Relaxed structures: Fm-3m Cu(100) on R-3m Ba2NF(10-14)

10 cells of Cu(100) on 2 of Ba2NF(10-14), with [021] along [1-210]; the film is strained by +0.4% and −0.4% in the plane and +0.0% along its normal. The learned potential PET-MAD placed the film on the substrate, for up to three pairs of terminations. DFT then relaxed up to 6 Å on each side of the interface, with the rest of the substrate held and the rest of the film rigid, and the same atoms of each slab alone.

The interface (Ba32Cu70F16N16), relaxed in r2SCAN+rVV10:
134
Lattice="7.9535 0 0 0 8.0153 0 0 0 48" pbc="T T F"
Ba 0.005 0.511 7.325
Ba 3.982 0.511 7.325
F 2.002 6.34 7.513
F 5.978 6.34 7.513
Ba 3.97 4.147 7.551
Ba 7.947 4.147 7.551
N 1.993 2.205 7.673
N 5.97 2.205 7.673
F 0.005 0.23 10.12
F 3.982 0.23 10.12
Ba 1.984 2.364 10.215
Ba 5.961 2.364 10.215
N 0 4.272 10.235
N 3.976 4.272 10.235
Ba 1.987 6.12 10.339
Ba 5.963 6.12 10.339
Ba 0 4.276 13.038
Ba 3.977 4.276 13.038
F 1.988 2.158 13.119
F 5.965 2.158 13.119
N 1.988 6.165 13.119
N 5.965 6.165 13.119
Ba 0 0.039 13.199
Ba 3.977 0.039 13.199
N 0 0.123 15.941
N 3.977 0.123 15.941
F 0 4.131 15.941
F 3.977 4.131 15.941
Ba 1.988 6.249 15.861
Ba 5.965 6.249 15.861
Ba 1.988 2.012 16.022
Ba 5.965 2.012 16.022
Ba 0 0.207 18.684
Ba 3.977 0.207 18.684
N 1.988 2.096 18.764
N 5.965 2.096 18.764
Ba 0 3.985 18.844
Ba 3.977 3.985 18.844
F 1.988 6.104 18.764
F 5.965 6.104 18.764
Ba 1.988 2.18 21.506
Ba 5.965 2.18 21.506
F 0 0.061 21.587
F 3.977 0.061 21.587
N 0 4.069 21.587
N 3.977 4.069 21.587
Ba 1.988 5.958 21.667
Ba 5.965 5.958 21.667
Ba 0.008 4.104 24.281
Ba 3.969 4.123 24.306
N 1.975 6.03 24.413
F 5.985 1.979 24.511
N 5.999 6.036 24.451
Ba 3.973 7.898 24.54
F 1.984 1.998 24.575
Ba 0.024 7.867 24.633
F 0.003 3.793 26.883
F 4.019 3.799 26.909
N 3.932 7.975 27.142
Ba 1.98 5.91 27.224
Ba 5.983 5.892 27.224
Ba 6.02 1.858 27.341
N 0.044 7.932 27.445
Ba 1.991 1.855 27.499
Cu 4.016 7.873 28.969
Cu 7.952 7.825 29.361
Cu 7.54 2.22 30.225
Cu 4.324 3.716 30.203
Cu 6.672 4.544 30.236
Cu 1.027 5.438 30.218
Cu 5.182 1.421 30.303
Cu 1.904 3.147 30.286
Cu 3.462 5.987 30.252
Cu 5.845 6.925 30.252
Cu 1.158 1.332 31.826
Cu 1.87 7.028 31.841
Cu 4.215 7.788 31.828
Cu 6.771 0.533 31.881
Cu 3.476 2.155 31.908
Cu 7.486 6.214 31.921
Cu 5.898 2.969 31.994
Cu 0.31 3.786 31.994
Cu 2.696 4.593 32.021
Cu 5.098 5.359 31.986
Cu 2.702 0.561 33.713
Cu 5.088 1.338 33.709
Cu 7.483 2.149 33.74
Cu 1.909 2.945 33.74
Cu 1.111 5.397 33.749
Cu 3.496 6.21 33.735
Cu 5.888 6.997 33.726
Cu 0.337 7.795 33.727
Cu 4.292 3.763 33.757
Cu 6.688 4.587 33.759
Cu 6.683 0.567 35.546
Cu 1.116 1.369 35.546
Cu 3.502 2.171 35.546
Cu 5.888 2.972 35.546
Cu 0.32 3.773 35.546
Cu 2.706 4.575 35.546
Cu 5.092 5.377 35.546
Cu 7.478 6.178 35.546
Cu 1.911 6.98 35.546
Cu 4.297 7.781 35.546
Cu 2.707 0.569 37.299
Cu 5.093 1.37 37.299
Cu 7.479 2.172 37.299
Cu 1.911 2.973 37.299
Cu 4.297 3.775 37.299
Cu 6.683 4.576 37.299
Cu 1.116 5.378 37.299
Cu 3.502 6.179 37.299
Cu 5.888 6.981 37.299
Cu 0.32 7.782 37.299
Cu 6.682 0.567 39.076
Cu 1.114 1.368 39.076
Cu 3.5 2.17 39.076
Cu 5.886 2.971 39.076
Cu 0.319 3.773 39.076
Cu 2.705 4.574 39.076
Cu 5.091 5.376 39.076
Cu 7.477 6.177 39.076
Cu 1.909 6.979 39.076
Cu 4.296 7.78 39.076
Cu 2.704 0.567 40.793
Cu 5.09 1.369 40.793
Cu 7.476 2.17 40.793
Cu 1.909 2.972 40.793
Cu 4.295 3.773 40.793
Cu 6.681 4.575 40.793
Cu 1.114 5.376 40.793
Cu 3.5 6.178 40.793
Cu 5.886 6.979 40.793
Cu 0.318 7.781 40.793

The strained slab of Fm-3m Cu(100) alone (Cu70), relaxed in r2SCAN+rVV10:
70
Lattice="7.9535 0 0 0 8.0153 0 0 0 24" pbc="T T F"
Cu 2.715 0.561 6.646
Cu 5.101 1.362 6.646
Cu 7.487 2.164 6.646
Cu 1.919 2.966 6.646
Cu 4.305 3.766 6.646
Cu 6.691 4.568 6.646
Cu 1.123 5.37 6.646
Cu 3.509 6.171 6.646
Cu 5.896 6.972 6.646
Cu 0.328 7.775 6.646
Cu 6.691 0.56 8.376
Cu 1.124 1.362 8.376
Cu 3.51 2.163 8.376
Cu 5.896 2.965 8.377
Cu 0.328 3.767 8.377
Cu 2.714 4.568 8.376
Cu 5.1 5.37 8.376
Cu 7.486 6.171 8.377
Cu 1.919 6.973 8.376
Cu 4.305 7.774 8.376
Cu 2.714 0.561 10.192
Cu 5.1 1.362 10.192
Cu 7.486 2.163 10.192
Cu 1.919 2.965 10.192
Cu 4.305 3.767 10.192
Cu 6.691 4.568 10.192
Cu 1.124 5.37 10.192
Cu 3.51 6.172 10.192
Cu 5.896 6.973 10.192
Cu 0.329 7.774 10.192
Cu 6.691 0.56 12.002
Cu 1.124 1.362 12.002
Cu 3.51 2.164 12.002
Cu 5.896 2.965 12.002
Cu 0.328 3.767 12.002
Cu 2.714 4.568 12.002
Cu 5.1 5.37 12.002
Cu 7.487 6.171 12.002
Cu 1.919 6.973 12.002
Cu 4.305 7.774 12.002
Cu 2.715 0.562 13.755
Cu 5.101 1.363 13.755
Cu 7.487 2.165 13.755
Cu 1.919 2.966 13.755
Cu 4.305 3.768 13.755
Cu 6.691 4.569 13.755
Cu 1.124 5.371 13.755
Cu 3.51 6.172 13.755
Cu 5.896 6.974 13.755
Cu 0.329 7.776 13.755
Cu 6.69 0.56 15.531
Cu 1.122 1.361 15.531
Cu 3.508 2.163 15.531
Cu 5.894 2.964 15.531
Cu 0.327 3.766 15.531
Cu 2.713 4.567 15.531
Cu 5.099 5.369 15.531
Cu 7.485 6.17 15.531
Cu 1.918 6.972 15.531
Cu 4.304 7.774 15.531
Cu 2.712 0.56 17.248
Cu 5.098 1.362 17.248
Cu 7.484 2.163 17.248
Cu 1.917 2.965 17.248
Cu 4.303 3.766 17.248
Cu 6.689 4.568 17.248
Cu 1.122 5.37 17.248
Cu 3.508 6.171 17.248
Cu 5.894 6.973 17.248
Cu 0.326 7.774 17.248
